Relaxed point defects in Hf5ZrN3 (C2/m)

Each is one defect in a periodic cell, named by the atoms that it adds and removes. Nearby atoms may have rearranged, and its site needn't be the most stable one. Unless it was free, the lattice is the bulk crystal's, which may come from another functional.

O in place of one N atom (Hf40N23OZr8), relaxed in r2SCAN:
72
Lattice="3.6326 7.5271 -7.4074 -7.2651 0 14.8148 2.7301 0 14.8284" pbc="T T T"
Hf 2.875 5.99 -2.462
O 0 0 0
Hf 0 2.238 0
Hf 0 5.307 0
N 1.063 3.766 1.232
Zr -0.117 0 2.267
Hf 2.128 5.302 2.469
Hf -0.638 3.769 2.695
N -1.812 0 3.706
N 3.181 3.764 3.711
Hf -0.757 1.537 4.946
N -0.783 3.764 4.937
Hf 4.241 5.304 4.957
Hf -0.771 5.992 4.952
Zr 1.477 3.766 5.164
N 0.302 0 6.185
Hf -0.874 3.76 7.179
N -3.633 0 7.407
Hf 1.365 1.539 7.414
Hf -3.633 2.22 7.407
N 1.365 3.762 7.414
Hf -3.633 5.289 7.407
Hf 1.365 5.988 7.414
Hf -1.394 0 7.643
Hf 3.604 3.76 7.65
N -2.57 3.761 8.64
Zr -3.748 0 9.659
Zr 1.253 3.766 9.665
N -1.485 0 9.888
Hf -1.504 2.225 9.877
N 3.513 3.764 9.891
Hf -1.511 5.304 9.872
Hf 3.501 5.992 9.876
Hf 0.73 0 10.116
Hf -4.271 3.758 10.103
N -0.451 3.764 11.118
Hf -1.628 0 12.134
Hf 3.368 3.769 12.133
N 0.58 0 12.347
N -4.416 3.763 12.345
Hf -4.404 1.535 12.36
Hf 0.608 2.223 12.364
Hf 0.602 5.302 12.359
Zr -2.156 3.762 12.571
N -3.334 0 13.588
N 1.668 3.766 13.596
Hf 0.46 0 14.595
Hf -4.507 3.767 14.586
Hf -2.267 1.539 14.822
N -2.267 3.765 14.822
Hf -2.267 5.988 14.822
Hf -4.995 0 15.048
Hf -0.028 3.767 15.057
N -1.201 0 16.056
Zr -2.379 3.762 17.072
N -5.115 0 17.296
Hf -0.131 1.535 17.284
Hf -5.143 2.223 17.279
N -0.119 3.763 17.298
Hf -0.145 5.99 17.29
Hf -2.907 0 17.509
Hf -5.265 0 19.528
Hf -0.264 3.758 19.541
N -3.05 0 19.755
Hf -3.031 2.225 19.767
Zr -0.787 0 19.984
N -1.965 3.761 21.004
Hf -3.141 0 22
N -4.837 0 23.458
Hf -3.778 1.537 24.698
N -2.723 0 25.938
Zr -4.418 0 27.376

One Hf vacancy (Hf39N24Zr8), relaxed in r2SCAN:
71
Lattice="3.6326 7.5271 -7.4074 -7.2651 0 14.8148 2.7301 0 14.8284" pbc="T T T"
Hf 2.861 6.064 -2.458
N 3.955 7.518 -1.195
Hf 0.006 2.229 0.012
Hf 0.013 5.317 -0.004
N 1.074 3.781 1.215
Zr -0.156 0.048 2.28
Zr -0.107 7.513 2.252
Hf 2.13 5.3 2.466
N 2.152 7.526 2.466
Hf -0.604 3.73 2.744
Hf 4.36 7.522 2.713
N -1.817 7.518 3.71
Hf 1.995 7.524 4.721
N -0.798 3.738 4.938
Hf 4.223 5.295 4.96
Hf -0.773 6.013 4.954
Zr 1.424 3.724 5.121
N 0.281 7.518 6.186
Hf -0.934 3.723 7.134
Hf 4.105 7.523 7.187
N -3.605 0.037 7.392
N 1.3 3.682 7.376
Hf 1.338 5.943 7.411
Hf 1.393 1.475 7.45
Hf -1.366 0.039 7.633
Hf 3.559 3.763 7.655
Hf -1.421 7.515 7.653
N 2.388 7.503 8.637
N -2.597 3.781 8.672
Zr 1.23 3.743 9.657
Hf 3.432 5.953 9.847
Hf -1.532 2.227 9.873
N 3.487 3.744 9.898
Hf -1.537 5.314 9.889
Hf -4.299 3.782 10.124
Hf 0.702 7.505 10.119
N -0.468 3.769 11.118
N 4.496 7.512 11.093
Hf 3.357 3.768 12.137
N -4.425 3.794 12.349
N 0.571 0.002 12.357
Hf -4.405 1.549 12.359
Hf 0.593 2.226 12.365
Hf 0.597 5.301 12.364
N 0.576 7.525 12.356
Zr -2.164 3.772 12.577
N 1.665 3.769 13.601
Hf -4.497 3.784 14.575
Hf 0.498 7.505 14.593
Hf -2.285 1.529 14.827
N -2.264 3.746 14.828
N 2.704 0.001 14.855
Hf -2.227 5.951 14.87
Hf -0.025 3.746 15.072
N -1.18 7.503 16.078
Zr -2.356 3.762 17.079
Hf -5.088 2.247 17.236
N -5.158 0.034 17.319
Hf -0.192 1.477 17.26
Hf -0.138 5.948 17.303
N -0.079 3.684 17.353
N -4.071 3.766 18.524
Hf -5.285 0.024 19.568
Hf -0.237 3.729 19.596
Hf -3.041 2.224 19.777
Zr -0.782 0.038 19.964
Zr -0.804 7.523 19.995
N -2.006 3.77 21.017
Hf -0.972 2.246 22.295
Hf -0.931 5.303 22.254
Hf -3.776 1.527 24.704

One N vacancy (Hf40N23Zr8), relaxed in r2SCAN:
71
Lattice="3.6326 7.5271 -7.4074 -7.2651 0 14.8148 2.7301 0 14.8284" pbc="T T T"
Hf 2.814 5.98 -2.52
N 1.064 3.758 1.234
Zr -0.112 0 2.266
Hf 2.11 5.3 2.481
Hf -0.641 3.741 2.701
N 3.179 3.769 3.71
Hf -0.819 1.547 4.888
N -0.777 3.769 4.943
Hf -0.755 5.988 4.948
Hf 4.236 5.301 4.955
Zr 1.471 3.747 5.168
Hf -0.869 3.746 7.174
N -3.619 0 7.396
N 1.359 3.77 7.406
Hf 1.356 5.988 7.409
Hf 1.418 1.549 7.469
Hf -1.376 0 7.622
Hf 3.598 3.751 7.646
N -2.569 3.769 8.641
Zr -3.738 0 9.657
Zr 1.254 3.742 9.658
N -1.472 0 9.878
Hf -1.522 2.227 9.888
N 3.512 3.763 9.889
Hf -1.49 5.3 9.861
Hf 3.483 5.982 9.884
Hf 0.726 0 10.091
Hf -4.274 3.786 10.108
N -5.437 0 11.11
N -0.453 3.758 11.118
Hf -1.624 0 12.132
Hf 3.372 3.776 12.133
Hf 0.614 5.302 12.343
N 0.58 0 12.355
Hf -4.388 1.539 12.356
Hf 0.603 2.226 12.362
N -4.41 3.758 12.351
Zr -2.162 3.78 12.575
N -3.333 0 13.585
N 1.665 3.771 13.593
Hf 0.491 0 14.596
Hf -4.502 3.781 14.581
Hf -2.277 1.539 14.817
Hf 2.728 2.225 14.823
N -2.273 3.757 14.814
Hf 2.717 5.303 14.843
Hf -2.215 5.978 14.877
Hf -5.033 0 15.041
Hf -0.035 3.776 15.054
N -1.215 0 16.055
Zr -2.378 3.786 17.065
N -5.132 0 17.296
Hf -0.149 1.545 17.291
Hf -5.123 2.228 17.269
N -0.121 3.764 17.296
Hf -0.132 5.982 17.288
Hf -2.912 0 17.514
N 0.872 0 18.483
Hf -0.26 3.751 19.54
Hf -5.28 0 19.551
N -3.067 0 19.767
Hf -3.018 2.225 19.751
Zr -0.775 0 19.991
N -1.967 3.756 21
Hf -3.162 0 21.993
Hf -0.904 5.302 22.231
Hf -0.915 2.224 22.25
N -4.795 0 23.51
Hf -3.765 1.545 24.695
Zr -4.424 0 27.389
N -4.533 0 29.637
